Relaxed structures from a DFT study of the reaction Al(CH3)3(g) + H* → Al(CH3)2* + CH4(g) (exchange with a surface group; the molecule's C atom bonds to the surface group's H atom, and the rest of the molecule stays on the surface) at a surface P atom on H-covered GaP(001)-2×2

They can include metastable forms and reference structures, such as a clean host or a free molecule. Learned potentials proposed many of the starting structures, and made any amorphous part.

A slab (AlC3Ga24H25P32), relaxed in r2SCAN+rVV10 with the first 28 atoms held:
85
Lattice="10.8736 0 0 0 10.8736 0 0 0 25" pbc="T T F"
H 0.59 0.59 6
H 6.027 0.59 6
H 2.128 2.128 6
H 7.565 2.128 6
H 4.846 4.846 6
H 10.283 4.846 6
H 0.59 6.027 6
H 6.027 6.027 6
H 2.128 7.565 6
H 7.565 7.565 6
H 4.846 10.283 6
H 10.283 10.283 6
P 1.359 1.359 6.929
P 6.796 1.359 6.929
P 4.078 4.078 6.929
P 9.514 4.078 6.929
P 1.359 6.796 6.929
P 6.796 6.796 6.929
P 4.078 9.514 6.929
P 9.514 9.514 6.929
Ga 2.718 0 8.288
Ga 8.155 0 8.288
Ga 0 2.718 8.288
Ga 5.437 2.718 8.288
Ga 2.718 5.437 8.288
Ga 8.155 5.437 8.288
Ga 0 8.155 8.288
Ga 5.437 8.155 8.288
P 4.112 1.35 9.648
P 6.866 4.03 9.642
P 1.354 4.11 9.644
P 9.552 6.786 9.647
P 1.43 9.467 9.642
P 6.788 9.547 9.642
P 9.465 1.433 9.652
P 4.027 6.871 9.652
Ga 0.034 0.027 10.848
Ga 5.466 5.462 10.842
Ga 2.768 2.77 10.901
Ga 8.214 8.216 10.893
Ga 5.468 0.021 11.12
Ga 0.036 5.46 11.12
Ga 8.202 2.783 11.166
Ga 2.77 8.226 11.167
P 6.838 6.825 12.132
P 1.4 1.381 12.151
P 4.13 4.121 12.173
P 9.566 9.565 12.174
P 6.826 1.392 12.569
P 9.567 4.126 12.596
P 1.388 6.844 12.572
P 4.119 9.574 12.605
Ga 0.103 2.536 13.718
Ga 5.255 2.797 13.734
Ga 2.918 5.389 13.706
Ga 8.144 5.701 13.718
Ga 5.581 8.023 13.694
Ga 10.705 8.268 13.745
Ga 8.402 10.861 13.726
Ga 2.682 0.254 13.768
P 6.239 4.714 14.841
P 2.017 3.483 14.851
P 7.484 8.922 14.851
P 0.741 10.206 14.877
P 4.669 6.291 15.022
P 10.045 0.906 15.152
P 3.593 1.923 15.175
P 9.044 7.346 15.155
H 3.213 8.994 15.772
H 1.679 3.84 16.176
H 6.527 4.462 16.202
H 7.129 9.235 16.182
H 1.051 9.889 16.216
H 4.752 9.595 16.384
C 3.853 9.034 16.663
H 1.774 6.296 17.134
Al 4.207 7.189 17.335
H 3.321 9.646 17.4
H 6.79 7.158 17.729
C 2.586 6.192 17.864
H 2.776 5.121 17.995
C 5.899 6.848 18.287
H 6.03 5.789 18.534
H 2.188 6.555 18.818
H 5.926 7.391 19.239

A slab (AlC3Ga24H25P32), relaxed in r2SCAN+rVV10 with the first 28 atoms held:
85
Lattice="10.8736 0 0 0 10.8736 0 0 0 25" pbc="T T F"
H 0.59 0.59 6
H 6.027 0.59 6
H 2.128 2.128 6
H 7.565 2.128 6
H 4.846 4.846 6
H 10.283 4.846 6
H 0.59 6.027 6
H 6.027 6.027 6
H 2.128 7.565 6
H 7.565 7.565 6
H 4.846 10.283 6
H 10.283 10.283 6
P 1.359 1.359 6.929
P 6.796 1.359 6.929
P 4.078 4.078 6.929
P 9.514 4.078 6.929
P 1.359 6.796 6.929
P 6.796 6.796 6.929
P 4.078 9.514 6.929
P 9.514 9.514 6.929
Ga 2.718 0 8.288
Ga 8.155 0 8.288
Ga 0 2.718 8.288
Ga 5.437 2.718 8.288
Ga 2.718 5.437 8.288
Ga 8.155 5.437 8.288
Ga 0 8.155 8.288
Ga 5.437 8.155 8.288
P 9.464 1.433 9.647
P 6.867 4.029 9.641
P 1.354 4.109 9.644
P 4.028 6.871 9.647
P 1.432 9.467 9.641
P 6.789 9.548 9.644
P 4.115 1.349 9.654
P 9.551 6.787 9.652
Ga 0.026 0.022 10.838
Ga 5.469 5.466 10.839
Ga 2.773 2.776 10.902
Ga 8.208 8.214 10.902
Ga 5.474 0.021 11.129
Ga 0.039 5.457 11.123
Ga 8.204 2.78 11.162
Ga 2.774 8.223 11.162
P 1.385 1.391 12.138
P 6.825 6.83 12.141
P 4.129 4.135 12.173
P 9.563 9.569 12.175
P 6.843 1.389 12.579
P 9.559 4.121 12.594
P 1.403 6.839 12.565
P 4.135 9.555 12.609
Ga 2.654 0.211 13.706
Ga 0.085 2.528 13.72
Ga 5.319 2.854 13.714
Ga 2.982 5.446 13.727
Ga 8.131 5.693 13.715
Ga 5.563 7.977 13.747
Ga 10.709 8.251 13.721
Ga 8.406 10.842 13.755
P 1.992 3.527 14.821
P 6.217 4.764 14.864
P 7.496 8.897 14.863
P 0.756 10.177 14.864
P 3.562 1.955 15.024
P 9.063 7.327 15.134
P 10.071 0.886 15.171
P 4.638 6.327 15.172
H 1.715 3.788 16.183
H 6.545 4.426 16.196
H 7.169 9.21 16.198
H 1.11 9.865 16.195
H 6.238 0.543 16.412
H 4.986 10.162 16.412
C 5.415 0.113 16.997
Al 4.041 1.477 17.45
H 1.431 1.252 17.684
H 4.255 4.091 17.657
H 5.865 10.538 17.89
C 4.693 3.212 18.143
H 5.78 3.305 18.056
H 2.226 10.597 18.05
C 2.317 0.809 18.152
H 2.235 1.028 19.223
H 4.457 3.306 19.209

A slab (AlC3Ga24H25P32), relaxed in r2SCAN+rVV10 with the first 28 atoms held:
85
Lattice="10.8736 0 0 0 10.8736 0 0 0 25" pbc="T T F"
H 0.59 0.59 6
H 6.027 0.59 6
H 2.128 2.128 6
H 7.565 2.128 6
H 4.846 4.846 6
H 10.283 4.846 6
H 0.59 6.027 6
H 6.027 6.027 6
H 2.128 7.565 6
H 7.565 7.565 6
H 4.846 10.283 6
H 10.283 10.283 6
P 1.359 1.359 6.929
P 6.796 1.359 6.929
P 4.078 4.078 6.929
P 9.514 4.078 6.929
P 1.359 6.796 6.929
P 6.796 6.796 6.929
P 4.078 9.514 6.929
P 9.514 9.514 6.929
Ga 2.718 0 8.288
Ga 8.155 0 8.288
Ga 0 2.718 8.288
Ga 5.437 2.718 8.288
Ga 2.718 5.437 8.288
Ga 8.155 5.437 8.288
Ga 0 8.155 8.288
Ga 5.437 8.155 8.288
P 9.464 1.433 9.647
P 6.867 4.03 9.642
P 1.353 4.11 9.642
P 4.029 6.87 9.646
P 1.431 9.467 9.641
P 6.789 9.547 9.643
P 4.113 1.35 9.654
P 9.55 6.787 9.652
Ga 0.032 0.029 10.84
Ga 5.462 5.459 10.841
Ga 2.77 2.778 10.904
Ga 8.208 8.214 10.9
Ga 5.473 0.019 11.127
Ga 0.04 5.46 11.122
Ga 8.206 2.781 11.162
Ga 2.773 8.22 11.16
P 1.388 1.394 12.143
P 6.823 6.829 12.137
P 4.123 4.133 12.179
P 9.564 9.572 12.172
P 6.834 1.397 12.573
P 9.572 4.117 12.596
P 1.41 6.828 12.567
P 4.125 9.559 12.604
Ga 8.417 0 13.732
Ga 2.691 0.261 13.722
Ga 0.113 2.541 13.74
Ga 5.266 2.816 13.727
Ga 8.097 5.643 13.697
Ga 5.53 7.96 13.729
Ga 10.76 8.287 13.706
Ga 2.97 5.418 13.758
P 7.449 8.942 14.842
P 2.037 3.477 14.858
P 6.201 4.741 14.855
P 0.768 10.204 14.86
P 9.025 7.367 15.026
P 3.608 1.905 15.147
P 10.068 0.895 15.171
P 4.639 6.317 15.178
H 1.201 6.32 15.694
H 1.693 3.793 16.191
H 9.465 4.182 16.161
H 6.561 4.416 16.181
H 7.156 9.22 16.198
H 1.098 9.877 16.194
C 1.024 6.699 16.709
H 1.416 7.719 16.744
C 9.4 4.623 17.165
Al 9.988 6.516 17.241
H 1.662 6.101 17.371
H 8.378 4.461 17.522
H 10.048 4.01 17.803
H 8.664 8.512 18.271
C 9.299 7.707 18.653
H 10.118 8.193 19.193
H 8.703 7.166 19.394

A slab (AlC2Ga24H21P32), relaxed in r2SCAN+rVV10 with the first 28 atoms held:
80
Lattice="10.8736 0 0 0 10.8736 0 0 0 25" pbc="T T F"
H 0.59 0.59 6
H 6.027 0.59 6
H 2.128 2.128 6
H 7.565 2.128 6
H 4.846 4.846 6
H 10.283 4.846 6
H 0.59 6.027 6
H 6.027 6.027 6
H 2.128 7.565 6
H 7.565 7.565 6
H 4.846 10.283 6
H 10.283 10.283 6
P 1.359 1.359 6.929
P 6.796 1.359 6.929
P 4.078 4.078 6.929
P 9.514 4.078 6.929
P 1.359 6.796 6.929
P 6.796 6.796 6.929
P 4.078 9.514 6.929
P 9.514 9.514 6.929
Ga 2.718 0 8.288
Ga 8.155 0 8.288
Ga 0 2.718 8.288
Ga 5.437 2.718 8.288
Ga 2.718 5.437 8.288
Ga 8.155 5.437 8.288
Ga 0 8.155 8.288
Ga 5.437 8.155 8.288
P 4.114 1.35 9.648
P 9.463 1.435 9.65
P 6.868 4.03 9.644
P 1.351 4.112 9.645
P 9.55 6.787 9.649
P 4.027 6.871 9.648
P 1.429 9.468 9.64
P 6.789 9.549 9.647
Ga 0.028 0.025 10.839
Ga 5.463 5.464 10.842
Ga 2.773 2.775 10.898
Ga 8.21 8.212 10.9
Ga 5.485 0.042 11.125
Ga 0.019 5.448 11.124
Ga 8.206 2.783 11.174
Ga 2.769 8.221 11.157
P 1.392 1.389 12.136
P 6.856 6.799 12.137
P 4.15 4.104 12.169
P 9.568 9.564 12.173
P 6.829 1.412 12.589
P 9.552 4.131 12.615
P 1.382 6.841 12.561
P 4.12 9.578 12.589
Ga 5.613 8.049 13.647
Ga 8.414 0.002 13.719
Ga 2.695 0.279 13.729
Ga 0.092 2.532 13.71
Ga 2.897 5.36 13.66
Ga 10.691 8.25 13.739
Ga 5.351 2.921 13.794
Ga 8.035 5.613 13.791
P 2.025 3.466 14.838
P 7.494 8.929 14.839
P 0.774 10.184 14.848
P 4.738 6.214 14.911
P 3.62 1.93 15.136
P 6.327 4.638 15.144
P 9.027 7.334 15.14
P 10.076 0.885 15.158
H 1.682 3.835 16.161
H 7.11 9.253 16.162
H 1.107 9.864 16.186
H 1.758 7.001 16.764
Al 4.303 6.786 17.13
C 2.425 6.924 17.627
H 6.776 6.993 17.776
H 2.109 6.039 18.191
C 5.821 7.156 18.279
H 2.235 7.783 18.276
H 5.793 8.193 18.632
H 5.804 6.525 19.172
